Relaxed crystal structures

Cs2TlScI6 (Fm-3m), relaxed in r2SCAN:
{"group": "Fm-3m", "cell": {"a": 12.442}, "sites": [["Cs", "8c", 0.25, 0.25, 0.25], ["Tl", "4a", 0, 0, 0], ["Sc", "4b", 0.5, 0.5, 0.5], ["I", "24e", 0.268, 0, 0]]}

Cs2TlScCl6 (Fm-3m), relaxed in r2SCAN:
{"group": "Fm-3m", "cell": {"a": 11.062}, "sites": [["Cs", "8c", 0.25, 0.25, 0.25], ["Tl", "4a", 0, 0, 0], ["Sc", "4b", 0.5, 0.5, 0.5], ["Cl", "24e", 0.2752, 0, 0]]}

NaTl2ScCl6 (Fm-3m), relaxed in r2SCAN:
{"group": "Fm-3m", "cell": {"a": 10.288}, "sites": [["Tl", "8c", 0.25, 0.25, 0.25], ["Na", "4a", 0, 0, 0], ["Sc", "4b", 0.5, 0.5, 0.5], ["Cl", "24e", 0.2597, 0, 0]]}

NaTl2ScI6 (Fm-3m), relaxed in r2SCAN:
{"group": "Fm-3m", "cell": {"a": 11.804}, "sites": [["Tl", "8c", 0.25, 0.25, 0.25], ["Na", "4a", 0, 0, 0], ["Sc", "4b", 0.5, 0.5, 0.5], ["I", "24e", 0.2577, 0, 0]]}

KTl2ScCl6 (Fm-3m), relaxed in r2SCAN:
{"group": "Fm-3m", "cell": {"a": 10.737}, "sites": [["Tl", "8c", 0.25, 0.25, 0.25], ["K", "4a", 0, 0, 0], ["Sc", "4b", 0.5, 0.5, 0.5], ["Cl", "24e", 0.2699, 0, 0]]}

Tl3ScCl6 (Fm-3m), relaxed in r2SCAN:
{"group": "Fm-3m", "cell": {"a": 10.912}, "sites": [["Tl", "8c", 0.25, 0.25, 0.25], ["Tl", "4a", 0, 0, 0], ["Sc", "4b", 0.5, 0.5, 0.5], ["Cl", "24e", 0.2734, 0, 0]]}

Tl2ScInCl6 (Fm-3m), relaxed in r2SCAN:
{"group": "Fm-3m", "cell": {"a": 10.845}, "sites": [["Tl", "8c", 0.25, 0.25, 0.25], ["In", "4a", 0, 0, 0], ["Sc", "4b", 0.5, 0.5, 0.5], ["Cl", "24e", 0.2716, 0, 0]]}

NaTl2ScBr6 (Fm-3m), relaxed in r2SCAN:
{"group": "Fm-3m", "cell": {"a": 10.877}, "sites": [["Tl", "8c", 0.25, 0.25, 0.25], ["Na", "4a", 0, 0, 0], ["Sc", "4b", 0.5, 0.5, 0.5], ["Br", "24e", 0.2585, 0, 0]]}

Tl2CuScCl6 (Fm-3m), relaxed in r2SCAN:
{"group": "Fm-3m", "cell": {"a": 9.973}, "sites": [["Tl", "8c", 0.25, 0.25, 0.25], ["Cu", "4a", 0, 0, 0], ["Sc", "4b", 0.5, 0.5, 0.5], ["Cl", "24e", 0.2507, 0, 0]]}

Tl2CuScBr6 (Fm-3m), relaxed in r2SCAN:
{"group": "Fm-3m", "cell": {"a": 10.541}, "sites": [["Tl", "8c", 0.25, 0.25, 0.25], ["Cu", "4a", 0, 0, 0], ["Sc", "4b", 0.5, 0.5, 0.5], ["Br", "24e", 0.2495, 0, 0]]}
